Relaxed structures: C2/c SrAl4O7(100) on P42/mnm TiO2(101)

1 cell of SrAl4O7(100) on 2 of TiO2(101), with [001] along [10-1]; the film is strained by +1.8% and −1.4% in the plane and −0.1% along its normal. The learned potential PET-MAD placed the film on the substrate, for up to three pairs of terminations. DFT then relaxed up to 6 Å on each side of the interface, with the rest of the substrate held and the rest of the film rigid, and the same atoms of each slab alone.

The interface (24 Al, 106 O, 6 Sr and 32 Ti atoms), relaxed in r2SCAN+rVV10:
168
Lattice="0 5.4581 0 -9.175 0 0 0 0 51.2" pbc="T T F"
O -8.214 1.795 6.779
O -3.626 1.795 6.779
O -7.845 4.523 6.78
O -3.257 4.523 6.78
Ti -8.947 0.342 7.584
Ti -4.359 0.342 7.584
Ti -7.109 3.07 7.584
Ti -2.522 3.07 7.584
O -5.978 1.435 8.223
O -1.391 1.435 8.223
O -5.492 4.165 8.225
O -0.904 4.165 8.225
O -8.252 0.213 9.256
O -3.664 0.213 9.256
O -7.805 2.943 9.256
O -3.218 2.943 9.256
Ti -6.774 1.361 9.936
Ti -2.187 1.361 9.936
Ti -4.694 4.089 9.934
Ti -0.107 4.089 9.934
O -5.501 2.569 10.725
O -0.913 2.569 10.725
O -5.969 5.298 10.725
O -1.381 5.298 10.725
O -7.771 1.347 11.694
O -3.183 1.347 11.694
O -8.284 4.076 11.695
O -3.697 4.076 11.695
Ti -4.588 2.554 12.462
Ti 0 2.554 12.462
Ti -6.881 5.283 12.462
Ti -2.294 5.283 12.462
O -5.485 0.998 13.218
O -0.898 0.998 13.218
O -5.983 3.727 13.218
O -1.396 3.727 13.218
O -8.277 2.507 14.191
O -3.689 2.507 14.191
O -7.779 5.237 14.191
O -3.192 5.237 14.191
Ti -4.588 0.952 14.947
Ti 0 0.952 14.947
Ti -6.881 3.681 14.947
Ti -2.294 3.681 14.947
O -5.983 2.125 15.704
O -1.396 2.125 15.704
O -5.485 4.854 15.704
O -0.898 4.854 15.704
O -8.277 0.905 16.677
O -3.689 0.905 16.677
O -7.779 3.634 16.677
O -3.192 3.634 16.677
Ti -6.881 2.078 17.433
Ti -2.294 2.078 17.433
Ti -4.588 4.807 17.433
Ti 0 4.807 17.433
O -5.983 0.522 18.189
O -1.396 0.522 18.189
O -5.485 3.251 18.189
O -0.898 3.251 18.189
O -7.779 2.032 19.163
O -3.192 2.032 19.163
O -8.277 4.761 19.163
O -3.689 4.761 19.163
Ti -6.881 0.476 19.919
Ti -2.294 0.476 19.919
Ti -4.588 3.205 19.919
Ti 0 3.205 19.919
O -0.852 1.638 20.648
O -5.505 1.667 20.7
O -5.996 4.392 20.671
O -1.407 4.385 20.68
O -3.196 0.468 21.639
O -7.771 0.429 21.681
O -8.261 3.178 21.665
O -3.737 3.183 21.662
Ti -9.034 1.609 22.418
Ti -4.673 1.691 22.426
Ti -2.363 4.425 22.354
Ti -6.939 4.332 22.531
O -1.415 2.736 22.929
O -5.469 0.028 23.095
O -0.912 0.056 23.177
O -6.041 2.744 23.236
O -3.708 1.542 24.139
O -3.173 4.231 24.092
O -8.384 1.686 24.207
O -7.752 4.416 24.221
Ti -2.083 2.498 24.558
Ti -4.584 5.324 24.758
Ti -0.172 5.397 24.892
Ti -6.813 2.601 25.084
O -1.028 3.873 25.374
O -6.103 1.097 25.509
O -5.291 3.741 25.548
O -1.457 1.159 25.626
O -4.057 0.033 26.617
O -6.948 3.463 27.293
Al -5.364 4.215 27.322
Sr -2.159 4.209 27.445
O -9.068 5.422 27.501
O -0.383 2.81 27.846
Al -4.102 1.176 27.953
Al -8.349 3.967 28.149
Al -0.743 1.244 28.315
O -4.278 2.954 28.287
O -2.464 0.959 28.485
O -5.414 0.115 28.605
O -0.242 1.337 30.021
O -8.478 4.086 29.977
Al -3.751 2.945 30.145
Al -5.41 0.158 30.362
O -2.12 3.469 30.51
O -4.241 1.403 30.782
Al -0.46 2.933 30.773
Al -8.505 0.161 30.916
O -4.798 4.099 30.93
O -6.873 0.624 31.121
O -8.963 2.615 32.369
Sr -6.33 2.606 32.37
Sr -2.855 5.349 32.366
O -0.227 5.341 32.364
O -4.944 1.09 33.844
O -4.248 3.82 33.843
O -2.225 1.743 33.935
Al -0.575 2.249 33.88
O -6.965 4.465 33.938
Al -8.615 4.97 33.877
Al -3.793 2.259 34.47
Al -5.397 4.986 34.472
O -8.681 1.097 34.742
O -0.51 3.829 34.745
O -4.088 2.349 36.233
O -5.097 5.08 36.236
Al -8.38 1.193 36.505
Al -0.806 3.921 36.509
O -6.811 1.717 37.036
O -2.375 4.439 37.041
Al -5.16 1.208 37.099
O -0.354 2.359 37.135
Al -4.025 3.929 37.096
O -8.83 5.089 37.134
O -4.375 0.839 38.612
Sr -1.743 0.83 38.613
Sr -7.442 3.572 38.609
O -4.814 3.564 38.608
O -6.853 0.096 39.856
Al -5.221 0.563 40.099
O -8.938 2.079 40.079
O -0.379 4.752 40.108
Al -4.098 3.239 40.177
O -2.441 2.731 40.371
Al -8.367 0.509 40.538
Al -0.841 3.232 40.834
O -5.176 2.092 41.048
O -4.29 4.823 40.996
O -8.386 0.47 42.266
O -0.405 3.243 42.719
Al -3.819 4.96 42.704
O -2.119 5.334 42.835
Al -5.346 2.243 42.888
Al -0.454 5.052 43.178
Al -8.416 1.904 43.348
O -4.128 3.409 43.355
O -4.564 0.82 43.514
O -6.908 2.627 43.452
Sr -2.452 1.941 44.123
O -0.229 0.885 44.439

The strained slab of C2/c SrAl4O7(100) alone (24 Al, 42 O and 6 Sr atoms), relaxed in r2SCAN+rVV10:
72
Lattice="0 5.4581 0 -9.175 0 0 0 0 32" pbc="T T F"
O -4.359 5.277 7.054
Sr -2.127 4.252 7.351
O -6.866 3.55 8.032
O -0.03 5.362 7.979
O -0.471 2.772 8.127
Al -5.353 4.264 8.141
Al -4.139 1.11 8.315
O -2.473 0.845 8.646
Al -8.428 3.935 8.602
Al -0.775 1.225 8.784
O -4.195 2.918 8.776
O -5.387 0.241 9.222
O -8.592 4.088 10.439
O -0.307 1.361 10.49
Al -3.752 2.945 10.657
Al -5.405 0.208 10.951
O -2.153 3.45 11.115
Al -0.495 2.943 11.313
Al -8.554 0.161 11.391
O -4.215 1.423 11.376
O -4.832 4.098 11.407
O -6.92 0.629 11.625
O -8.96 2.611 12.88
Sr -6.327 2.603 12.881
Sr -2.852 5.345 12.877
O -0.224 5.337 12.876
O -4.941 1.086 14.355
O -2.223 1.739 14.446
Al -0.572 2.246 14.391
O -4.245 3.816 14.354
O -6.962 4.461 14.449
Al -8.613 4.967 14.388
Al -3.79 2.256 14.981
Al -5.394 4.983 14.983
O -8.679 1.093 15.253
O -0.507 3.825 15.256
O -4.085 2.345 16.744
O -5.094 5.077 16.747
Al -8.377 1.189 17.016
Al -0.804 3.917 17.02
O -6.808 1.713 17.547
Al -5.158 1.205 17.61
O -0.351 2.355 17.646
Al -4.022 3.926 17.607
O -2.372 4.435 17.552
O -8.828 5.085 17.645
O -4.372 0.835 19.123
Sr -1.74 0.826 19.124
Sr -7.44 3.569 19.12
O -4.812 3.561 19.119
O -6.851 0.093 20.367
Al -5.219 0.559 20.61
O -8.935 2.075 20.59
O -0.377 4.748 20.619
Al -4.095 3.235 20.688
O -2.438 2.727 20.882
Al -8.364 0.506 21.05
Al -0.838 3.228 21.346
O -4.287 4.819 21.507
O -5.174 2.088 21.559
O -8.383 0.466 22.777
O -0.402 3.239 23.23
Al -3.816 4.956 23.215
O -2.116 5.33 23.346
Al -5.343 2.239 23.399
Al -0.452 5.048 23.689
Al -8.414 1.9 23.859
O -4.125 3.406 23.866
O -4.561 0.816 24.025
O -6.906 2.623 23.963
Sr -2.449 1.938 24.634
O -0.226 0.881 24.95
